Relaxed structures: amorphous Sn56Zn26Ga11In7 oxide

A learned potential made each cell by melting and quenching, and DFT then relaxed it at 0 K.

A cell of the glass, with its volume free (Ga4In2O61Sn21Zn10), relaxed in r2SCAN+rVV10:
98
Lattice="10.6863 0 0 0 10.6863 0 0 0 10.6863" pbc="T T T"
Sn 6.479 5.139 0.098
O 0.592 1.929 0.216
Sn 6.82 8.893 0.159
Sn 9.843 0.519 0.306
O 9.923 6.936 0.301
O 4.882 8.088 0.297
O 8.735 9.499 0.44
O 1.964 7.414 0.593
O 3.457 10.662 0.876
O 7.164 6.946 1.018
O 4.654 5.248 1.114
O 3.387 2.814 1.161
Zn 8.539 3.222 1.199
Sn 1.98 1.362 1.508
O 1.602 4.82 1.472
O 0.701 10.337 1.468
O 6.865 4.05 1.813
Sn 8.894 6.549 2.003
Zn 4.651 6.998 1.985
O 6.378 9.588 1.997
O 9.65 4.712 2.082
Sn 1.339 8.599 2.125
O 9.018 1.517 2.159
Sn 5.04 3.383 2.213
O 5.7 1.513 2.305
Sn 4.639 10.52 2.55
Zn 7.39 0.514 2.883
O 10.448 7.605 2.869
O 3.109 8.096 2.91
Sn 0.68 4.324 3.121
O 0.977 2.27 3.169
O 2.92 0.613 3.264
O 8.032 6.615 3.819
O 5.24 7.097 3.827
O 4.464 3.964 3.963
Ga 9.444 2.042 4.05
Zn 6.742 8.323 4.147
O 1.043 9.466 4.111
O 8.407 9.398 4.209
O 5.596 10.249 4.29
O 1.969 5.296 4.359
O 9.955 3.795 4.549
O 7.78 1.428 4.612
Sn 1.596 0.715 4.776
O 7.144 4.067 4.755
Zn 5.785 5.431 4.756
Sn 3.315 7.277 4.768
Sn 10.083 8.5 4.791
O 10.347 0.911 5.253
Sn 8.607 5.25 5.344
O 10.207 6.563 5.349
Sn 3.197 4.098 5.552
O 3.616 9.127 5.565
O 2.629 2.145 5.729
Zn 6.571 2.574 5.778
Zn 7.811 10.482 5.752
O 4.144 5.877 5.902
Ga 5.123 10.136 6.117
O 1.852 7.451 6.298
O 6.486 8.852 6.308
O 7 6.047 6.434
O 4.731 3.387 6.712
O 1.548 10.608 6.723
O 5.997 0.984 6.792
O 9.986 8.969 6.754
O 1.773 4.429 7.034
Sn 0.555 6.015 7.009
O 9.499 4.967 7.175
Sn 2.643 9.046 7.343
Sn 10.349 0.24 7.364
Zn 3.822 1.77 7.356
O 8.374 0.244 7.538
Sn 6.31 7.394 7.675
O 4 10.57 7.736
O 7.313 3 7.805
O 10.569 2.166 7.874
Zn 5.768 4.266 8.024
O 4.339 7.808 8.01
Ga 1.338 3.145 8.384
Sn 7.024 1.168 8.647
In 9.122 3.566 8.73
O 0.555 6.972 8.752
O 2.926 2.53 9.008
O 5.827 5.941 9.034
O 7.577 8.151 9.059
In 9.689 8.31 9.34
O 2.497 9.032 9.32
O 10.518 10.22 9.269
O 0.315 4.276 9.427
O 2.812 5.433 9.672
Zn 4.006 10.409 9.735
Sn 3.482 7.322 9.809
O 6.026 10.533 9.792
O 5.444 3.485 9.923
O 8.445 1.731 10.062
Ga 3.635 3.799 10.246
O 8.317 4.557 10.348
Sn 0.855 5.78 10.593

A cell of the glass, with its volume free (Ga5In3O63Sn21Zn9), relaxed in r2SCAN+rVV10:
101
Lattice="10.8226 0 0 0 10.8226 0 0 0 10.8226" pbc="T T T"
O 8.689 1.715 0.057
O 10.8 3.137 0.105
O 9.61 9.855 0.228
Ga 1.684 3.792 0.283
Sn 4.914 2.419 0.534
Sn 5.403 8.161 0.531
O 3.819 6.557 0.658
Sn 9.648 4.758 0.827
O 9.495 6.855 0.915
O 0.833 5.306 0.956
O 1.309 1.143 1.352
O 3.179 3.504 1.379
Zn 10.224 1.628 1.451
Sn 1.986 6.835 1.495
O 7.885 5.004 1.859
O 7.222 10.573 1.904
O 4.125 1.165 2.02
O 6.598 7.42 1.973
O 5.823 3.288 2.163
Zn 1.005 10.245 2.161
O 4.641 8.997 2.274
O 9.427 3.185 2.412
O 1.248 8.404 2.374
Zn 4.42 4.651 2.732
Sn 8.375 6.772 2.684
Sn 2.44 2.044 2.772
Ga 7.55 3.306 2.851
O 10.125 0.279 2.984
In 5.433 0.134 3.117
O 2.697 5.861 3.07
O 1.121 3.518 3.28
O 9.131 8.482 3.447
O 10.13 5.9 3.495
Sn 8.354 10.398 3.586
Sn 5.526 7.812 3.733
Zn 0.17 7.677 3.848
O 1.776 0.51 3.929
O 7.356 1.54 3.899
O 5.086 5.851 4.077
Sn 10.207 3.951 4.245
O 3.48 3.238 4.29
O 6.547 9.61 4.348
Ga 2.19 4.742 4.455
O 7.338 6.938 4.503
O 8.097 4.101 4.617
Ga 0.007 0.501 4.866
O 4.455 0.535 5.033
O 4.109 8.541 4.997
O 0.835 8.969 5.041
O 9.862 2.143 5.142
In 2.653 10.052 5.396
O 9.26 10.351 5.424
Zn 8.646 7.968 5.559
O 0.761 4.361 5.709
In 6.393 5.393 5.68
Sn 7.891 2.392 5.837
O 2.566 6.039 5.866
Sn 4.296 2.351 5.983
O 6.006 3.341 5.985
Zn 5.856 10.188 6.214
O 1.126 0.406 6.407
O 9.922 6.77 6.393
Ga 3.699 7.373 6.409
Zn 0.44 8.1 6.692
O 7.004 0.919 6.807
O 5.343 6.872 6.886
O 7.58 8.84 6.924
O 3.218 3.648 7.128
O 2.47 8.595 7.117
Zn 8.441 10.508 7.208
O 8.906 3.39 7.436
Sn 1.801 5.011 7.435
O 3.912 1.157 7.54
O 7.375 5.819 7.455
O 5.224 9.481 7.929
Sn 9.228 5.548 7.958
Sn 0.577 0.177 8.275
Sn 6.681 7.711 8.276
O 3.09 6.552 8.524
O 0.174 8.952 8.501
O 9.426 0.572 8.566
O 0.722 2.155 8.625
Zn 2.714 2.412 8.638
O 0.298 5.477 8.563
O 8.723 7.274 9.029
Sn 2.402 8.437 9.135
O 2.272 10.446 9.131
Sn 4.442 0.04 9.185
Sn 9.599 2.594 9.222
O 2.545 4.273 9.551
O 8.906 4.464 9.788
Sn 4.249 5.436 9.797
O 5.744 6.802 9.805
O 5.402 3.922 10.134
O 3.553 1.586 10.163
Sn 10.023 8.127 10.236
O 6.889 9.051 10.187
O 3.974 9.11 10.289
O 5.998 0.849 10.374
O 1.211 7.744 10.573
Sn 7.797 10.747 10.816

A cell of the glass, with its volume free (Ga3In3O61Sn21Zn10), relaxed in r2SCAN+rVV10:
98
Lattice="10.7529 0 0 0 10.7529 0 0 0 10.7529" pbc="T T T"
O 2.253 4.475 0.147
O 5.844 7.259 0.07
Zn 9.114 2.489 0.177
O 3.765 1.598 0.38
Zn 6.774 4.39 0.438
O 0.182 6.77 0.568
Sn 7.825 7.939 0.571
O 9.48 9.219 0.741
O 7.469 1.359 0.983
Sn 5.545 0.825 1.087
In 1.374 1.028 1.248
O 1.639 9.775 1.241
O 4.487 9.84 1.151
Sn 3.631 3.498 1.342
Sn 9.552 5.481 1.31
O 2.991 7.594 1.305
O 10.078 1.401 1.508
O 7.076 9.482 1.531
In 1.821 5.937 1.631
O 8.21 3.982 1.651
Sn 8.685 10.732 1.877
O 2.013 2.655 2.287
O 8.414 6.876 2.26
O 5.087 2.539 2.351
O 0.226 4.731 2.438
O 3.401 4.977 2.683
Sn 2.557 8.869 2.915
Zn 5.693 9.128 2.879
O 5.986 0.317 3.086
Zn 7.797 3.299 3.354
O 1.664 7.067 3.544
O 4.328 7.958 3.599
Sn 0.581 3.227 3.72
O 0.669 9.342 3.844
O 8.763 0.041 3.885
O 3.265 10.479 3.911
O 0.791 1.338 4.094
Sn 5.04 1.605 4.235
Zn 8.068 6.875 4.232
O 9.415 3.3 4.362
Zn 2.851 5.657 4.401
O 6.847 8.416 4.386
O 6.388 3.062 4.614
Ga 0.249 7.769 4.691
O 9.844 6.322 4.855
Sn 10.518 10.717 5.025
O 6.562 5.855 5.103
Zn 7.436 10.097 5.206
O 1.419 4.372 5.253
O 3.438 1.94 5.366
Sn 5.219 7.527 5.357
O 5.5 0.103 5.73
O 9.642 8.928 5.779
Sn 3.139 10.662 5.926
O 3.792 6.198 5.981
Zn 9.106 2.67 6.132
Sn 6.399 4.268 6.289
O 1.143 7.327 6.311
O 3.678 8.73 6.431
O 9.674 0.936 6.542
Sn 0.094 5.586 6.509
O 1.256 10.637 6.563
Zn 2.73 3.224 6.658
O 7.351 2.657 7.028
O 6.282 8.087 6.966
O 4.701 3.915 7.138
O 9.49 4.289 7.158
O 7.67 10.243 7.242
Sn 2.742 7.205 7.541
O 0.888 2.686 7.578
Sn 9.026 8.744 7.701
O 3.801 0.374 7.792
Sn 5.7 10.375 7.751
O 9.601 6.755 7.916
O 1.522 5.414 8.019
O 6.863 5.458 8.068
Sn 0.157 0.848 8.167
Ga 7.563 1.893 8.71
Sn 6.121 7.233 8.743
O 10.524 9.62 8.741
O 3.106 3.213 8.757
Sn 8.738 5.067 8.841
O 4.231 6.349 8.762
Ga 4.448 4.466 8.911
O 5.06 8.993 9.05
O 9.277 1.434 9.219
O 6.106 0.919 9.277
Zn 3.299 1.338 9.301
Sn 1.247 3.758 9.298
O 7.805 8.297 9.285
O 2.357 8.22 9.352
O 7.705 3.494 9.696
O 1.292 1.431 9.864
O 10.211 4.245 10.156
In 0.555 8.672 10.514
O 8.187 5.994 10.582
Sn 4.035 8.375 10.624
O 5.003 4.227 10.68

A cell of the glass, with its volume free (Ga4In2O61Sn21Zn10), relaxed in r2SCAN+rVV10:
98
Lattice="10.6561 0 0 0 10.6561 0 0 0 10.6561" pbc="T T T"
O 6.514 10.534 0.009
Zn 7.662 9.093 0.214
Sn 0.854 0.304 0.311
O 5.773 2.207 0.281
O 0.676 2.349 0.538
In 10.213 4.241 0.666
O 9.124 6.079 0.716
O 3.506 6.545 0.829
O 0.601 7.688 1.012
O 2.898 0.969 1.072
O 1.628 4.677 1.188
Zn 4.758 8.094 1.226
Sn 7.272 6.37 1.649
O 7.96 2.08 1.735
O 4.283 3.605 1.741
O 6.569 4.513 1.845
O 8.097 8.261 1.841
In 2.293 2.81 2.032
Ga 6.185 2.656 2.063
Sn 2.004 6.447 2.141
O 0.24 0.17 2.256
Sn 9.813 7.487 2.443
O 10.224 3.393 2.647
O 5.561 6.887 2.63
O 5.266 9.523 2.747
Sn 4.826 5.077 2.982
Sn 9.363 1.595 3.139
O 2.178 8.253 3.146
O 0.313 6.007 3.187
O 8.332 10.597 3.302
O 8.399 6.159 3.388
O 5.816 1.731 3.627
O 3.061 5.633 3.692
O 2.672 -0.001 3.955
O 2.818 2.949 4.029
Sn 3.818 9.002 4.031
O 10.031 8.541 4.095
Sn 0.818 9.914 4.108
Sn 9.661 4.675 4.165
Sn 6.638 10.353 4.178
O 8.412 3.032 4.434
O 5.74 4.517 4.613
O 10.596 1.044 4.716
Zn 3.593 1.391 4.893
Ga 2.362 4.486 5.064
O 0.546 3.794 5.206
Zn 8.6 7.472 5.164
O 7.118 8.6 5.184
Sn 6.57 2.753 5.287
O 4.955 10.075 5.351
O 4.08 7.625 5.582
O 9.4 5.862 5.787
O 7.151 0.867 5.901
O 1.547 5.923 6.046
O 1.345 9.185 5.968
O 4.869 1.961 6.318
Sn 0.223 2.173 6.406
Zn 5.307 5.319 6.446
Ga 5.681 8.498 6.381
O 3.633 4.356 6.468
O 2.206 1.377 6.579
O 6.685 3.934 6.887
Sn 2.377 7.522 6.865
O 9.516 3.442 7.177
O 6.189 6.857 7.238
Sn 0.006 5.287 7.325
O 10.355 0.466 7.439
Ga 5.981 0.677 7.477
Sn 3.468 2.742 7.635
O 1.314 3.474 7.739
O 3.143 9.236 7.719
Sn 1.577 10.375 7.718
O 0.419 7.324 7.813
O 5.937 9.487 7.944
Sn 7.92 3.676 8.388
O 3.446 6.759 8.446
O 7.339 1.649 8.52
O 8.825 5.594 8.454
O 4.494 1.213 8.673
Zn 9.399 10.035 8.674
Sn 7.208 6.657 8.915
Zn 4.37 8.438 8.973
O 1.83 0.967 9.28
O 8.681 8.234 9.281
O 3.385 3.732 9.455
O 6.481 4.809 9.452
O 0.615 5.427 9.537
O 0.648 9.347 9.536
Zn 1.48 2.939 9.576
Sn 10.546 7.367 9.76
Zn 2.709 5.637 9.851
O 8.86 3.167 10.084
O 9.352 0.165 10.474
Sn 7.795 1.451 10.502
Zn 5.042 4.009 10.477
Sn 4.525 0.553 10.587
O 6.403 7.341 10.625
O 4.002 9.306 10.615

A cell of the glass, with its volume free (Ga5In3O64Sn21Zn10), relaxed in r2SCAN+rVV10:
103
Lattice="10.8249 0 0 0 10.8249 0 0 0 10.8249" pbc="T T T"
O 4.929 5.948 0.089
O 1.953 3.102 0.484
In 1.392 6.696 0.535
O 8.062 3.307 0.576
Zn 3.5 4.431 0.619
Sn 6.544 4.756 0.574
Sn 9.791 9.349 0.698
O 4.38 9.945 0.732
Zn 4.68 7.842 0.826
O 6.009 1.503 0.924
O 10.638 5.289 0.851
O 10.574 2.083 1.313
Sn 2.493 10.074 1.446
Sn 6.283 10.318 1.383
O 8.344 0.011 1.483
O 2.777 8.025 1.616
O 5.063 3.819 1.659
O 9.094 7.9 1.774
O 6.308 8.369 1.807
Sn 8.644 2.096 2.047
Sn 0.82 3.811 2.004
O 2.3 5.309 1.956
O 0.441 10.021 1.979
O 7.329 5.622 2.231
Sn 9.342 6.018 2.327
O 2.753 0.78 2.624
Ga 5.344 2.087 2.615
O 9.773 4.09 2.976
O 5.493 0.224 3.09
O 0.458 6.862 3.16
Ga 6.782 7.207 3.187
O 7.055 2.584 3.361
Zn 4.61 4.636 3.511
O 5.023 6.498 3.511
In 2.67 6.98 3.477
Zn 10.531 10.813 3.51
O 1.23 3.038 3.794
O 9.284 1.413 3.857
O 4.25 2.784 3.93
O 8.555 6.785 4.099
Sn 2.595 1.694 4.381
O 2.928 5.224 4.552
Ga 10.371 7.47 4.62
Zn 10.377 3.039 4.657
O 3.431 8.565 4.668
In 5.003 10.009 4.843
O 6.462 8.337 4.85
O 9.733 9.254 4.865
O 0.92 0.516 4.976
Sn 7.574 1.941 5.237
O 6.972 0.06 5.295
Zn 5.354 6.786 5.521
O 3.72 0.626 5.675
O 6.49 5.228 5.718
Zn 8.42 5.696 5.893
O 10.363 6.109 5.888
O 1.113 8.222 5.869
Sn 7.939 9.251 5.945
O 9.1 3.016 6.011
O 2.47 2.762 6.231
Sn 2.929 4.714 6.392
Sn 0.253 10.094 6.369
Ga 2.957 8.344 6.525
O 6.354 2.53 6.721
O 3.832 6.655 6.795
O 9.25 0.041 6.879
O 8.425 7.543 6.945
O 4.454 9.354 6.98
Sn 3.119 1.292 7.499
Sn 6.306 4.365 7.542
O 1.388 5.169 7.486
Sn 0.375 6.946 7.538
O 1.787 10.582 7.662
O 7.054 9.638 7.754
Zn 9.16 2.989 7.945
O 4.245 4.401 7.891
O 8.261 4.789 7.908
O 10.571 8.972 8.028
O 2.122 7.899 8.3
O 6.171 6.362 8.351
O 4.733 0.877 8.687
Sn 5.298 9.712 8.724
Sn 8.636 10.436 8.799
O 8.07 1.571 8.878
O 2.088 2.245 8.889
Sn 4.196 6.346 8.928
Sn 8.178 6.875 8.851
Zn 1.49 4.103 9.088
O 10.146 6.299 9.069
Ga 1.266 9.409 9.184
O 10.527 3.157 9.368
O 6.048 3.681 9.586
O 4.454 8.206 9.643
Sn 6.31 1.743 9.793
O 2.549 5.579 9.94
O 8.558 8.711 9.886
O 10.215 0.058 10.029
O 6.622 10.494 10.092
Zn 9.452 4.535 10.235
Sn 0.767 1.64 10.379
O 1.963 10.765 10.434
O 7.999 5.834 10.531
O 0.601 8.424 10.651

A cell of the glass, with its volume free (Ga4In2O61Sn21Zn10), relaxed in r2SCAN+rVV10:
98
Lattice="10.7661 0 0 0 10.7661 0 0 0 10.7661" pbc="T T T"
Sn 0.587 5.506 0.032
O 10.1 0.908 0.059
O 4.82 1.186 0.149
Zn 3.064 2.232 0.092
O 7.664 2.9 0.144
O 10.335 7.296 0.25
O 2.343 6.437 0.367
Sn 1.04 0.056 0.589
O 7.679 6.434 0.901
Zn 8.224 4.62 1.01
Zn 2.616 8.204 1.016
Sn 8.615 8.182 0.951
O 6.518 8.629 1.026
Sn 5.323 10.217 0.987
Sn 8.373 1.039 1.169
O 3.396 3.814 1.305
O 2.386 1.097 1.587
Sn 5.849 6.739 1.744
O 9.153 9.971 1.785
O 0.606 5.142 1.996
O 1.289 9.343 2.034
O 6.701 0.456 2.063
O 5.855 4.778 2.442
O 3.832 7.231 2.391
Zn 2.379 5.803 2.642
O 8.706 2.215 2.728
Ga 4.386 3.635 2.796
O 4.457 10.046 2.837
O 8.592 4.867 2.869
O 9.456 7.675 2.872
O 0.352 0.582 3.333
Sn 10.336 9.43 3.378
In 2.483 0.115 3.468
O 5.58 2.495 3.587
Sn 7.254 3.646 3.649
Sn 10.232 5.795 3.554
O 6.085 7.551 3.685
Zn 5.874 0.563 3.76
Ga 4.38 8.309 3.85
O 1.232 6.831 3.874
O 3.191 4.452 4.072
O 0.032 3.793 4.269
Sn 9.77 1.75 4.42
O 3.025 1.762 4.71
O 2.908 9.14 4.664
O 9.039 10.534 4.702
Sn 1.721 3.302 5.145
O 6.687 4.978 5.082
O 8.122 2.627 5.205
Zn 7.279 6.909 5.199
Zn 4.734 5.09 5.312
O 9.227 6.248 5.26
O 0.195 8.875 5.299
O 5.343 0.262 5.55
O 3.883 6.908 5.566
Sn 1.856 7.651 5.602
O 0.409 1.749 5.82
O 7.341 8.692 6.099
O 1.177 5.795 6.336
O 4.921 3.463 6.426
Sn 9.298 9.432 6.414
Sn 4.115 1.678 6.495
Zn 7.664 4.02 6.49
Ga 10.143 6.032 6.888
O 2.25 3.103 7.09
Sn 6.299 10.156 7.066
O 2.798 0.301 7.228
O 6.045 6.205 7.297
O 9.264 4.552 7.495
Sn 4.399 7.241 7.54
O 9.625 7.725 7.486
O 8.12 10.745 7.5
O 2.512 8.221 7.6
In 0.966 1.337 7.779
Zn 5.408 4.505 8.031
Zn 1.864 4.869 8.01
O 10.602 10.121 7.98
O 5.37 0.988 8.063
O 4.95 9.09 8.121
O 7.116 3.264 8.312
O 3.601 5.666 8.441
O 9.814 1.835 8.482
O 0.472 6.216 8.831
Sn 3.034 9.881 8.853
Ga 9.107 0.129 9.139
Sn 8.945 3.446 9.113
Sn 10.641 8.162 9.171
O 4.691 3.465 9.561
O 2.041 0.896 9.67
Sn 6.119 2.04 9.673
O 1.872 4.08 9.917
O 8.981 9.118 9.881
O 1.39 9.193 10.026
O 7.456 0.504 10.12
Sn 3.676 5.045 10.438
O 9.741 4.384 10.592
O 5.169 6.246 10.715
O 3.834 9.356 10.672
